Relaxed structures from a DFT study of these cases:
- a regular Si-Si bond with added Cl near the interface of SiO2 on Si(001) (model 2)
- a regular Si-Si bond near the interface of SiO2 on Si(001) (model 2)

They can include metastable forms and reference structures, such as a clean host or a free molecule. Learned potentials proposed many of the starting structures, and made any amorphous part.

A periodic cell (ClH6O84Si167, charge +1), relaxed in HSE06:
258
Lattice="12.1738 0 0 0 12.1738 0 0.0833 -0.0539 29.9199" pbc="T T T"
H 12.087 8.15 0.072
Si 9.036 6.94 0.237
Si 7.039 10.746 0.553
Si 4.097 5.241 0.677
O 7.822 7.924 0.687
Si 0.922 0.412 0.852
O 8.578 5.571 0.963
Si 10.049 3.008 1.117
O 3.865 6.788 1.079
Si 11.131 7.743 1.113
H 3.517 1.222 1.154
Si 4.904 1.749 1.234
Si 0.007 4.096 1.235
O 2.032 11.427 1.165
Si 10.906 11.641 1.292
O 2.969 9.09 1.899
Si 7.298 8.841 1.955
Si 6.142 0.045 2.22
Si 1.116 2.338 2.316
Si 8.719 4.582 2.256
Si 4.73 3.75 2.377
Si 3.525 7.643 2.423
Si 9.908 1.147 2.502
Si 12.029 6.061 2.482
Si 10.976 9.644 2.481
Si 2.501 10.555 2.462
Si 6.723 4.261 3.55
Si 5.571 7.996 3.513
Si 7.914 0.655 3.645
Si 9.013 9.18 3.629
Si 4.345 11.486 3.614
Si 2.947 2.998 3.682
Si 1.776 6.666 3.707
Si 10.255 5.449 3.839
Si 0.622 10.21 3.832
Si 11.632 1.81 3.888
Si 6.11 6.118 4.9
Si 3.663 1.152 4.969
Si 7.289 2.466 4.999
Si 2.373 4.827 5.05
Si 9.613 7.343 5.049
Si 4.917 9.703 5.016
Si 8.468 10.985 5.017
Si 0.031 12.094 5.124
Si 10.95 3.646 5.169
Si 1.199 8.415 5.167
Si 5.467 1.814 6.348
Si 4.27 5.465 6.305
Si 1.878 0.55 6.405
Si 9.09 3.021 6.431
Si 7.833 6.694 6.408
Si 11.475 7.876 6.426
Si 3.08 9.078 6.393
Si 6.681 10.345 6.399
Si 10.314 11.529 6.389
Si 0.599 4.258 6.484
Si 6.069 -0.009 7.728
Si 4.858 3.642 7.71
Si 3.654 7.258 7.734
Si 9.722 1.174 7.752
Si 1.23 2.379 7.758
Si 8.473 4.861 7.762
Si 12.115 6.078 7.806
Si 7.252 8.522 7.766
Si 10.905 9.719 7.762
Si 2.456 10.901 7.754
Si 7.902 0.551 9.086
Si 11.567 1.758 9.106
Si 3.043 3.013 9.102
Si 6.662 4.23 9.118
Si 10.294 5.446 9.143
Si 1.802 6.705 9.101
Si 5.434 7.903 9.12
Si 9.085 9.115 9.115
Si 0.585 10.329 9.082
Si 4.262 11.544 9.098
Si 7.264 2.348 10.427
Si 10.922 3.58 10.443
Si 2.409 4.858 10.422
Si 3.629 1.163 10.468
Si 6.059 6.083 10.46
Si 9.695 7.306 10.467
Si 1.181 8.537 10.464
Si 4.84 9.739 10.478
Si 8.513 10.936 10.491
Si 12.173 12.113 10.499
Si 5.462 1.726 11.809
Si 9.094 2.904 11.767
Si 0.582 4.232 11.762
Si 4.226 5.463 11.788
Si 7.881 6.709 11.821
Si 11.511 7.938 11.819
Si 2.982 9.193 11.821
Si 6.674 10.348 11.823
Si 1.828 0.538 11.871
Si 10.35 11.503 11.878
Si 8.44 4.763 13.005
Si 1.224 2.427 13.117
Si 4.859 3.587 13.076
Si 12.08 6.065 13.075
Si 3.584 7.336 13.071
Si 9.717 1.141 13.228
Si 7.3 8.569 13.199
Si 10.952 9.701 13.312
Si 6.024 12.097 13.252
Si 2.411 10.919 13.356
Si 10.227 5.357 14.348
Si 3.085 2.971 14.442
Si 6.668 4.189 14.417
Si 1.742 6.698 14.362
Si 5.394 7.963 14.418
Si 11.599 1.851 14.483
Si 7.863 0.508 14.582
Si 9.086 9.224 14.699
Si 0.553 10.355 14.773
Si 4.269 11.469 14.751
Si 9.054 7.02 15.522
Si 2.551 4.92 15.597
Si 6.091 6.112 15.609
Si 7.399 2.446 15.803
Si 10.985 3.685 15.835
Si 12.153 0.171 16.023
Si 3.683 1.257 15.951
Si 1.24 8.364 15.959
Si 4.902 9.541 16.117
O 7.595 6.633 16.151
Si 8.479 11.02 16.189
Si 0.761 4.409 16.979
Si 4.151 5.977 16.979
Si 10.108 0.327 17.244
Si 5.595 1.982 17.167
Si 9.335 2.634 17.165
Si 3.27 8.2 17.291
Si 1.842 0.82 17.356
Cl 10.004 6.453 17.408
Si 12.084 7.242 17.551
Si 6.787 9.945 17.572
O 0.559 5.816 17.882
O 5.377 3.337 18.039
O 6.083 0.842 18.205
H 2.213 11.813 18.174
Si 1.563 2.889 18.522
O 9.089 3.367 18.632
Si 4.317 4.381 18.671
O 11.67 8.028 18.869
O 2.98 8.459 18.888
O 2.98 3.534 19.029
O 10.284 10.184 19.009
Si 6.045 11.626 19.012
Si 7.409 8.461 19.447
Si 10.606 11.725 19.386
O 6.442 7.141 19.532
O 9.003 8.053 19.615
O 4.556 11.454 19.623
Si 10.464 8.751 19.692
O 0.556 2.922 19.783
O 12.148 11.882 19.882
O 4.941 4.996 20.022
Si 8.937 3.178 20.241
O 7.094 11.686 20.241
O 7.962 1.933 20.526
Si 3.006 8.336 20.513
Si 5.486 6.388 20.631
H 7.075 9.271 20.634
O 9.669 12.123 20.642
O 2.396 0.1 20.851
O 10.379 2.834 20.868
Si 8.167 0.415 21.033
O 8.312 4.467 20.994
O 4.197 7.322 20.958
Si 3.704 11.318 20.987
O 1.544 7.909 21.052
O 11.124 8.885 21.141
Si 0.824 0.037 21.237
Si 11.953 2.804 21.186
O 3.288 9.777 21.15
Si 0.135 8.016 21.849
O 0.267 1.419 21.854
O 6.373 5.976 21.922
O 11.701 6.526 21.893
O 0.1 3.986 22.206
Si 7.395 4.771 22.314
O 0.685 11.062 22.331
O 4.602 11.699 22.259
H 7.984 0.274 22.476
O 6.627 3.408 22.739
Si 12.007 5.369 22.967
O 0.279 8.722 23.299
O 8.284 5.211 23.592
Si 0.11 10.305 23.624
O 5.021 1.576 23.736
O 1.165 5.813 23.735
Si 4.656 0.015 23.794
O 10.751 10.781 23.82
O 10.83 5.321 24.048
Si 6.147 2.655 24.093
O 3.212 11.956 24.474
Si 9.448 4.797 24.647
O 5.771 11.406 24.638
O 7.366 1.884 24.837
O 9.589 3.188 24.769
O 8.248 10.628 24.802
O 0.993 10.647 24.933
O 3.244 5.229 25.016
O 5.613 6.363 24.954
O 6.351 8.882 24.968
O 5.5 3.759 25.058
Si 9.758 11.109 25.055
O 9.679 0.549 25.25
Si 1.663 5.414 25.205
Si 6.766 10.387 25.373
Si 8.86 1.929 25.468
Si 4.752 5.104 25.495
O 0.978 3.991 25.613
Si 2.434 11.054 25.555
Si 6.051 7.603 25.889
O 3.309 9.748 25.926
O 9.199 5.469 26.097
O 1.292 6.621 26.221
O 10.348 10.201 26.248
O 2.919 2.513 26.548
O 7.367 7.237 26.748
O 0.465 1.571 26.846
Si 1.379 2.93 26.777
O 4.847 7.913 26.916
O 8.778 2.228 27.048
O 6.689 10.538 27
O 2.209 11.824 26.952
O 4.747 5.153 27.109
H 3.613 2.611 27.205
Si 8.268 6.021 27.3
Si 3.738 9.003 27.305
O 12.04 8.512 27.518
Si 1.105 7.435 27.608
Si 11.161 9.888 27.595
Si 0.922 0.257 27.71
O 7.303 4.804 27.78
O 2.44 8.295 27.949
O 12.052 11.213 27.874
O 5.425 2.907 28.096
O 1.137 3.712 28.153
Si 5.766 4.498 28.158
O 5.502 0.282 28.285
O 4.445 10.034 28.347
Si 5.848 10.861 28.375
O 9.295 0.159 28.53
Si 8.873 1.72 28.561
O 9.132 6.583 28.552
O 0.923 6.29 28.755
O 10.034 9.803 28.78
Si 5.857 1.664 29.054
O 1.253 0.771 29.212
O 7.448 1.805 29.31
Si 1.299 4.795 29.314
O 9.858 2.654 29.432
O 5.469 5.114 29.612
Si 9.406 11.096 29.605
O 2.858 4.717 29.791

A periodic cell (ClH6O84Si167, net moment 1 μB), relaxed in HSE06:
258
Lattice="12.1738 0 0 0 12.1738 0 0.0833 -0.0539 29.9199" pbc="T T T"
H 12.09 8.158 0.073
Si 9.041 6.939 0.219
Si 7.025 10.747 0.548
Si 4.102 5.243 0.676
O 7.826 7.918 0.679
Si 0.923 0.404 0.841
O 8.59 5.563 0.939
H 3.522 1.224 1.132
Si 10.054 3.008 1.122
O 3.859 6.787 1.081
Si 11.132 7.744 1.11
Si 4.907 1.753 1.232
Si 0.013 4.098 1.246
O 2.029 11.42 1.17
Si 10.899 11.639 1.28
Si 7.297 8.836 1.949
O 2.965 9.087 1.903
Si 6.139 0.044 2.223
Si 8.72 4.587 2.247
Si 1.117 2.33 2.314
Si 4.726 3.749 2.379
Si 3.523 7.64 2.429
Si 9.907 1.142 2.501
Si 12.028 6.064 2.487
Si 10.973 9.646 2.478
Si 2.497 10.551 2.47
Si 6.724 4.259 3.545
Si 5.571 7.992 3.516
Si 7.913 0.651 3.649
Si 9.011 9.179 3.629
Si 4.341 11.483 3.62
Si 2.945 2.991 3.686
Si 1.776 6.663 3.714
Si 10.251 5.45 3.838
Si 0.617 10.207 3.837
Si 11.632 1.804 3.888
Si 6.107 6.11 4.901
Si 3.66 1.146 4.979
Si 7.286 2.464 5.002
Si 4.919 9.7 5.023
Si 8.47 10.981 5.025
Si 2.368 4.82 5.054
Si 9.611 7.34 5.052
Si 0.027 12.091 5.132
Si 10.948 3.642 5.168
Si 1.198 8.412 5.173
Si 4.266 5.457 6.31
Si 1.873 0.543 6.417
Si 5.464 1.81 6.357
Si 9.09 3.014 6.434
Si 7.831 6.682 6.406
Si 11.476 7.867 6.433
Si 3.08 9.071 6.401
Si 6.684 10.34 6.408
Si 10.315 11.524 6.404
Si 0.595 4.25 6.49
Si 6.075 -0.011 7.739
Si 4.848 3.635 7.721
Si 3.649 7.247 7.742
Si 9.721 1.173 7.766
Si 1.224 2.373 7.772
Si 8.474 4.853 7.768
Si 12.114 6.068 7.816
Si 7.248 8.504 7.765
Si 10.91 9.708 7.774
Si 2.453 10.893 7.765
Si 7.906 0.552 9.107
Si 11.565 1.753 9.128
Si 3.032 3.01 9.123
Si 6.657 4.225 9.12
Si 1.802 6.691 9.118
Si 5.432 7.89 9.125
Si 9.082 9.083 9.109
Si 0.591 10.305 9.104
Si 4.262 11.54 9.103
Si 10.297 5.432 9.153
Si 7.268 2.362 10.447
Si 3.633 1.156 10.479
Si 10.926 3.577 10.472
Si 2.398 4.851 10.458
Si 6.063 6.073 10.468
Si 9.702 7.287 10.479
Si 1.183 8.51 10.499
Si 4.829 9.729 10.475
Si 8.5 10.899 10.473
Si 12.169 12.095 10.509
Si 5.461 1.743 11.826
Si 9.092 2.929 11.801
Si 0.569 4.239 11.819
Si 4.231 5.458 11.804
Si 7.884 6.699 11.826
Si 2.998 9.165 11.848
Si 6.658 10.336 11.812
Si 1.833 0.517 11.877
Si 11.513 7.897 11.855
Si 10.339 11.429 11.855
Si 1.229 2.401 13.124
Si 4.869 3.602 13.114
Si 8.481 4.805 13.072
Si 3.618 7.317 13.117
Si 9.668 1.065 13.153
Si 12.065 6.056 13.18
Si 7.31 8.565 13.177
Si 6.01 12.091 13.235
Si 10.949 9.655 13.34
Si 2.398 10.893 13.371
Si 11.56 1.687 14.365
Si 6.694 4.216 14.449
Si 1.769 6.718 14.414
Si 5.46 7.931 14.443
Si 3.081 2.987 14.47
Si 10.213 5.389 14.508
Si 7.848 0.474 14.567
Si 9.069 9.131 14.682
Si 4.26 11.476 14.736
Si 0.568 10.273 14.813
Si 2.532 4.929 15.648
Si 10.903 3.463 15.671
Si 6.184 6.123 15.713
Si 7.386 2.418 15.783
Si 9.169 7.06 15.837
Si 12.134 0.103 15.983
Si 3.671 1.254 15.958
Si 1.343 8.345 16.084
Si 4.939 9.562 16.072
Si 8.488 10.961 16.134
O 7.656 6.6 16.358
Si 0.567 4.31 16.776
Si 4.182 6.004 17.003
Si 9.318 2.541 17.142
O 11.816 5.666 17.089
Si 10.094 0.25 17.203
Si 5.593 1.98 17.165
Si 1.78 0.86 17.307
Si 3.384 8.275 17.322
Si 6.771 9.957 17.524
Si 0.171 7.06 17.691
O 5.388 3.335 18.043
O 6.134 0.86 18.202
H 2.148 11.896 18.185
Si 1.467 2.956 18.44
O 9.11 3.291 18.61
Si 4.286 4.36 18.639
O 11.161 7.673 18.556
O 2.949 3.474 18.893
O 3.178 8.683 18.915
O 10.263 10.07 18.91
Cl 1.526 6.188 19.038
Si 6.055 11.63 18.98
Si 10.598 11.601 19.317
Si 7.214 8.422 19.376
O 6.277 7.077 19.457
Si 10.291 8.595 19.534
O 8.788 8.019 19.591
O 4.564 11.519 19.603
O 0.539 2.959 19.764
O 12.14 11.769 19.826
O 4.814 4.933 20.056
Si 8.936 3.134 20.216
O 7.103 11.634 20.217
O 7.996 1.869 20.532
Si 3.067 8.438 20.525
Si 5.385 6.337 20.613
H 6.811 9.211 20.56
O 9.683 12.021 20.588
O 2.376 0.042 20.821
O 10.371 2.85 20.888
O 8.262 4.415 20.95
O 11.065 8.72 20.935
Si 8.197 0.34 21.003
O 4.117 7.284 20.989
O 1.549 8.194 21.042
Si 3.75 11.367 20.983
Si 0.799 -0.022 21.172
Si 11.951 2.789 21.163
O 3.489 9.807 21.255
Si 0.107 8.026 21.749
O 0.244 1.369 21.771
O 11.859 6.472 21.796
O 6.33 5.942 21.875
O 0.125 3.925 22.235
O 4.624 11.883 22.23
Si 7.356 4.743 22.266
O 0.645 11.025 22.291
H 8.033 0.187 22.449
O 6.586 3.389 22.732
Si 12.042 5.348 22.927
O 0.096 8.703 23.224
O 8.253 5.194 23.543
Si 12.223 10.283 23.578
Si 4.628 0.068 23.798
O 1.166 5.789 23.754
O 10.716 10.822 23.804
O 4.964 1.634 23.872
O 10.802 5.362 23.947
Si 6.144 2.684 24.121
O 3.173 11.927 24.425
Si 9.44 4.824 24.587
O 5.739 11.43 24.625
O 7.378 1.909 24.838
O 9.603 3.219 24.757
O 8.226 10.68 24.813
O 0.972 10.571 24.878
O 3.242 5.197 25.041
O 5.572 6.42 24.953
O 6.342 8.917 24.967
O 5.563 3.825 25.089
Si 9.744 11.141 25.053
Si 1.661 5.398 25.221
O 9.688 0.579 25.26
Si 6.741 10.427 25.368
Si 8.874 1.964 25.463
Si 4.757 5.14 25.507
Si 2.399 11.018 25.503
O 0.971 3.98 25.636
Si 6.043 7.643 25.892
O 3.295 9.734 25.902
O 9.191 5.507 26.041
O 1.294 6.615 26.228
O 10.341 10.21 26.229
O 2.899 2.471 26.611
O 7.367 7.26 26.73
Si 1.365 2.922 26.804
O 0.444 1.567 26.855
O 4.861 7.954 26.944
O 2.163 11.795 26.895
O 8.799 2.261 27.046
O 6.661 10.567 26.996
O 4.753 5.196 27.123
H 3.612 2.676 27.221
Si 8.275 6.041 27.267
Si 3.724 9.027 27.301
O 12.026 8.51 27.51
Si 1.099 7.439 27.609
Si 11.142 9.886 27.582
Si 0.912 0.242 27.696
O 7.311 4.828 27.76
O 2.429 8.309 27.943
O 12.031 11.209 27.875
O 5.426 2.938 28.093
O 1.111 3.713 28.172
Si 5.778 4.527 28.158
O 5.497 0.312 28.284
O 4.408 10.081 28.334
Si 5.824 10.888 28.372
O 9.279 0.169 28.521
O 9.138 6.593 28.528
Si 8.878 1.736 28.554
O 0.926 6.296 28.76
O 10.008 9.805 28.76
Si 5.858 1.693 29.051
O 1.27 0.743 29.196
O 7.45 1.837 29.296
Si 1.3 4.801 29.325
O 9.871 2.652 29.435
O 5.484 5.128 29.62
Si 9.392 11.101 29.593
O 2.87 4.72 29.773

A periodic cell (ClH6O84Si167, charge -1), relaxed in HSE06:
258
Lattice="12.1738 0 0 0 12.1738 0 0.0833 -0.0539 29.9199" pbc="T T T"
H 12.115 8.173 0.076
Si 9.059 6.956 0.214
Si 7.033 10.754 0.553
Si 4.106 5.247 0.669
O 7.841 7.921 0.696
Si 0.924 0.403 0.851
O 8.625 5.567 0.918
H 3.523 1.233 1.145
Si 10.051 3.008 1.113
O 3.884 6.796 1.075
Si 11.153 7.752 1.108
Si 4.91 1.761 1.23
Si 0.013 4.094 1.236
O 2.041 11.426 1.166
Si 10.908 11.634 1.298
O 2.983 9.096 1.897
Si 7.312 8.847 1.959
Si 6.146 0.055 2.224
Si 8.734 4.6 2.238
Si 1.126 2.336 2.313
Si 4.735 3.759 2.374
Si 3.542 7.648 2.423
Si 9.916 1.149 2.502
Si 12.047 6.066 2.477
Si 10.991 9.643 2.491
Si 2.513 10.558 2.469
Si 6.736 4.275 3.537
Si 5.585 8.006 3.519
Si 7.923 0.66 3.649
Si 9.025 9.188 3.637
Si 4.354 11.493 3.623
Si 2.957 3.002 3.684
Si 1.794 6.673 3.708
Si 10.267 5.461 3.831
Si 0.637 10.216 3.842
Si 11.642 1.813 3.888
Si 6.126 6.124 4.9
Si 3.676 1.16 4.978
Si 7.304 2.481 4.995
Si 4.936 9.714 5.027
Si 8.487 10.994 5.029
Si 2.387 4.834 5.052
Si 9.632 7.349 5.055
Si 0.045 12.104 5.135
Si 10.965 3.657 5.165
Si 1.222 8.422 5.176
Si 4.286 5.474 6.309
Si 1.892 0.56 6.418
Si 5.483 1.827 6.352
Si 9.106 3.031 6.43
Si 7.85 6.697 6.409
Si 11.498 7.882 6.436
Si 3.102 9.087 6.409
Si 6.701 10.355 6.412
Si 10.333 11.536 6.408
Si 0.614 4.269 6.488
Si 6.092 0.009 7.739
Si 4.875 3.654 7.718
Si 3.676 7.263 7.747
Si 9.737 1.191 7.762
Si 1.248 2.395 7.769
Si 8.493 4.867 7.768
Si 12.139 6.085 7.82
Si 7.272 8.522 7.769
Si 10.935 9.723 7.78
Si 2.478 10.915 7.771
Si 7.919 0.579 9.106
Si 11.585 1.773 9.114
Si 3.062 3.03 9.117
Si 6.679 4.244 9.126
Si 1.83 6.709 9.122
Si 5.459 7.907 9.133
Si 9.105 9.108 9.117
Si 0.619 10.325 9.111
Si 4.286 11.566 9.115
Si 10.316 5.451 9.152
Si 3.663 1.192 10.49
Si 7.283 2.383 10.459
Si 10.946 3.591 10.46
Si 2.436 4.868 10.456
Si 6.09 6.091 10.479
Si 9.722 7.307 10.482
Si 1.22 8.53 10.505
Si 4.858 9.749 10.481
Si 8.523 10.935 10.475
Si 12.195 12.127 10.502
Si 9.116 2.948 11.797
Si 0.6 4.242 11.79
Si 4.261 5.479 11.819
Si 7.91 6.72 11.844
Si 11.54 7.92 11.845
Si 6.686 10.366 11.817
Si 10.364 11.482 11.849
Si 1.856 0.551 11.873
Si 5.48 1.785 11.86
Si 3.037 9.181 11.865
Si 1.252 2.429 13.131
Si 8.513 4.812 13.076
Si 12.115 6.06 13.133
Si 3.666 7.331 13.144
Si 9.705 1.111 13.177
Si 4.897 3.65 13.167
Si 7.331 8.599 13.187
Si 6.026 12.114 13.247
Si 10.977 9.703 13.305
Si 2.423 10.931 13.356
Si 11.59 1.757 14.407
Si 1.783 6.733 14.396
Si 3.078 3.038 14.499
Si 6.746 4.263 14.496
Si 10.278 5.388 14.466
Si 5.508 7.957 14.486
Si 7.871 0.5 14.568
Si 9.111 9.165 14.66
Si 4.266 11.506 14.745
Si 0.591 10.294 14.768
Si 2.552 4.985 15.694
Si 7.414 2.431 15.804
Si 11.036 3.554 15.756
Si 6.336 6.195 15.782
Si 9.37 7.118 15.813
Si 12.146 0.108 15.964
Si 3.678 1.292 15.966
Si 1.134 8.309 16.029
Si 4.832 9.558 16.093
Si 8.478 10.971 16.135
O 7.851 6.661 16.388
Si 0.661 4.455 16.982
Si 4.245 6.023 17.019
Si 9.371 2.59 17.126
Si 11.399 7.233 17.12
Si 10.105 0.268 17.199
Si 5.597 2.039 17.188
Si 1.777 0.86 17.297
Si 3.214 8.199 17.315
O 11.831 5.698 17.375
Si 6.713 9.973 17.516
O 5.466 3.439 17.995
H 2.155 11.875 18.148
O 6.048 0.9 18.25
Si 1.548 2.936 18.481
O 9.126 3.335 18.594
Si 4.266 4.372 18.646
O 11.233 7.835 18.61
O 3.116 3.22 18.834
O 3.1 8.656 18.893
O 10.104 10.127 19.018
Si 6.026 11.648 18.988
Cl 1.962 5.844 19.122
Si 10.559 11.641 19.342
Si 7.187 8.424 19.364
O 6.245 7.088 19.462
O 8.756 7.984 19.548
Si 10.239 8.628 19.571
O 4.55 11.448 19.623
O 0.654 2.876 19.83
O 12.111 11.747 19.84
O 4.852 4.895 20.071
Si 8.963 3.179 20.198
O 7.095 11.685 20.213
O 7.987 1.939 20.515
Si 2.978 8.337 20.485
Si 5.362 6.323 20.612
H 6.825 9.226 20.555
O 9.677 12.131 20.614
O 2.355 0.013 20.837
O 10.409 2.872 20.84
Si 8.172 0.412 20.994
O 8.309 4.454 20.964
O 4.103 7.271 21.002
O 1.462 8.1 21.007
O 10.97 8.712 21
Si 3.695 11.276 20.973
Si 11.977 2.762 21.175
O 3.364 9.733 21.219
Si 0.776 12.128 21.181
Si 12.213 7.979 21.738
O 0.203 1.328 21.808
O 11.763 6.434 21.814
O 6.331 5.95 21.876
O 4.582 11.747 22.239
O 0.125 3.885 22.273
Si 7.365 4.758 22.258
O 0.625 10.994 22.299
H 7.987 0.268 22.44
O 6.607 3.389 22.713
Si 12.023 5.318 22.93
O 0.083 8.665 23.223
O 8.245 5.195 23.559
Si 12.205 10.242 23.573
O 1.152 5.789 23.742
Si 4.62 0.027 23.77
O 4.974 1.592 23.782
O 10.7 10.787 23.822
O 10.807 5.314 23.983
Si 6.13 2.663 24.075
O 3.17 11.945 24.45
Si 9.426 4.815 24.604
O 5.718 11.418 24.645
O 7.345 1.887 24.828
O 9.563 3.209 24.8
O 8.202 10.644 24.817
O 0.956 10.555 24.88
O 5.51 3.782 25.043
O 5.543 6.385 24.954
O 6.296 8.898 24.97
O 3.208 5.173 25.075
Si 9.717 11.118 25.055
Si 1.63 5.407 25.214
O 9.651 0.557 25.262
Si 6.716 10.4 25.372
Si 8.83 1.94 25.471
Si 4.732 5.095 25.509
Si 2.371 11.025 25.499
O 0.9 4.015 25.652
Si 6.005 7.614 25.887
O 3.26 9.758 25.947
O 9.19 5.527 26.047
O 1.283 6.636 26.213
O 10.304 10.201 26.251
O 2.83 2.496 26.509
H 3.087 1.577 26.588
O 7.336 7.26 26.73
Si 1.293 2.914 26.773
O 0.356 1.568 26.885
O 4.814 7.93 26.933
O 2.143 11.89 26.859
O 6.644 10.544 27.003
O 8.734 2.213 27.06
O 4.78 5.162 27.12
Si 8.274 6.064 27.269
Si 3.701 9.012 27.322
O 11.997 8.484 27.506
Si 1.079 7.427 27.606
Si 11.122 9.86 27.585
Si 0.861 0.243 27.703
O 7.338 4.845 27.786
O 12.049 11.161 27.863
O 2.399 8.306 27.964
O 5.559 2.911 28.087
O 1.129 3.689 28.164
Si 5.806 4.502 28.156
O 5.46 0.288 28.289
O 4.404 10.05 28.359
Si 5.816 10.87 28.383
O 9.354 0.148 28.517
O 9.142 6.641 28.518
Si 8.878 1.695 28.565
O 0.904 6.272 28.744
O 10.014 9.784 28.785
Si 5.875 1.662 29.054
O 1.245 0.731 29.196
O 7.47 1.692 29.349
Si 1.3 4.784 29.313
O 9.849 2.655 29.426
O 5.483 5.111 29.611
Si 9.408 11.091 29.607
O 2.861 4.738 29.783
